Relaxed crystal structures

Ti3CuN (Cmcm), relaxed in r2SCAN:
{"group": "Cmcm", "cell": {"a": 3.045, "b": 10.458, "c": 8.191}, "sites": [["Ti", "4c", 0, 0.0486, 0.25], ["Ti", "8f", 0, 0.3725, 0.0498], ["Cu", "4c", 0, 0.7483, 0.25], ["N", "4a", 0, 0, 0]]}
